Relaxed surfaces of ZrTaC2 (R-3m)

Miller indices refer to the conventional cell with roughly a = 3.2 Å, c = 15.9 Å. A slab's termination, or an adsorbate's site, needn't be the most stable one. Unless it was free, the lattice is the bulk crystal's, which may come from another functional.

A (10-14) slab with OH added as an adsorbate (16 C, 1 H, 1 O, 8 Ta and 8 Zr atoms), relaxed in RPBE with the first 16 atoms held:
34
Lattice="6.5001 0 0 0 6.5224 0 0 0 21.9911" pbc="T T F"
C 0 3.38 6.25
C 3.25 3.38 6.25
Zr 1.625 1.658 6.346
Zr 4.875 1.658 6.346
C 0 6.484 6.294
C 3.25 6.484 6.294
Ta 1.625 4.93 6.459
Ta 4.875 4.93 6.459
C 1.625 4.968 8.519
C 4.875 4.968 8.519
Ta 0 0.054 8.636
Ta 3.25 0.054 8.636
C 1.625 1.601 8.585
C 4.875 1.601 8.585
Zr 0 3.255 8.636
Zr 3.25 3.255 8.636
C 0 0.074 10.916
C 3.25 0.064 10.91
Ta 1.608 1.599 10.868
Ta 4.892 1.6 10.868
Zr 1.61 4.945 10.873
Zr 4.891 4.945 10.873
C 0 3.217 10.967
C 3.251 3.219 10.96
Ta 0 3.236 13.035
Ta 3.25 3.257 13.019
Zr 3.251 0.009 13.152
C 1.63 1.701 13.184
C 4.871 1.702 13.182
C 1.636 4.78 13.241
C 4.865 4.779 13.24
Zr 0.001 6.502 13.541
O 6.491 6.519 15.527
H 6.461 5.913 16.277

A (10-14) slab with OH added as an adsorbate (16 C, 1 H, 1 O, 8 Ta and 8 Zr atoms), relaxed in RPBE with the first 16 atoms held:
34
Lattice="6.5001 0 0 0 6.5224 0 0 0 21.9911" pbc="T T F"
C 0 3.38 6.25
C 3.25 3.38 6.25
Zr 1.625 1.658 6.346
Zr 4.875 1.658 6.346
C 0 6.484 6.294
C 3.25 6.484 6.294
Ta 1.625 4.93 6.459
Ta 4.875 4.93 6.459
C 1.625 4.968 8.519
C 4.875 4.968 8.519
Ta 0 0.054 8.636
Ta 3.25 0.054 8.636
C 1.625 1.601 8.585
C 4.875 1.601 8.585
Zr 0 3.255 8.636
Zr 3.25 3.255 8.636
C 0 0.068 10.908
C 3.252 0.067 10.89
Ta 1.598 1.642 10.87
Ta 4.903 1.642 10.876
Zr 1.607 4.907 10.867
Zr 4.899 4.904 10.872
C 0.001 3.209 10.976
C 3.253 3.221 10.969
Ta 3.249 3.262 13.037
Zr 3.25 0.009 13.12
Zr 0.001 0.023 13.15
C 1.641 1.704 13.185
C 4.854 1.695 13.175
C 1.648 4.831 13.232
C 4.858 4.829 13.248
Ta 0.01 3.275 13.34
O 0.016 3.201 15.317
H 5.745 3.461 15.838

A (10-14) slab (16 C, 8 Ta and 8 Zr atoms), relaxed in RPBE with the first 16 atoms held:
32
Lattice="6.5001 0 0 0 6.5224 0 0 0 21.9911" pbc="T T F"
C 0 3.38 6.25
C 3.25 3.38 6.25
Zr 1.625 1.658 6.346
Zr 4.875 1.658 6.346
C 0 6.484 6.294
C 3.25 6.484 6.294
Ta 1.625 4.93 6.459
Ta 4.875 4.93 6.459
C 1.625 4.968 8.519
C 4.875 4.968 8.519
Ta 0 0.054 8.636
Ta 3.25 0.054 8.636
C 1.625 1.601 8.585
C 4.875 1.601 8.585
Zr 0 3.255 8.636
Zr 3.25 3.255 8.636
C 0 0.062 10.909
C 3.25 0.062 10.909
Ta 1.625 1.608 10.852
Ta 4.875 1.608 10.852
Zr 1.625 4.932 10.854
Zr 4.875 4.932 10.854
C 0 3.216 10.973
C 3.25 3.217 10.973
Ta 0 3.253 13.034
Ta 3.25 3.253 13.034
Zr 0 0.004 13.145
Zr 3.25 0.004 13.144
C 1.625 1.702 13.202
C 4.875 1.701 13.202
C 1.625 4.806 13.244
C 4.875 4.806 13.244
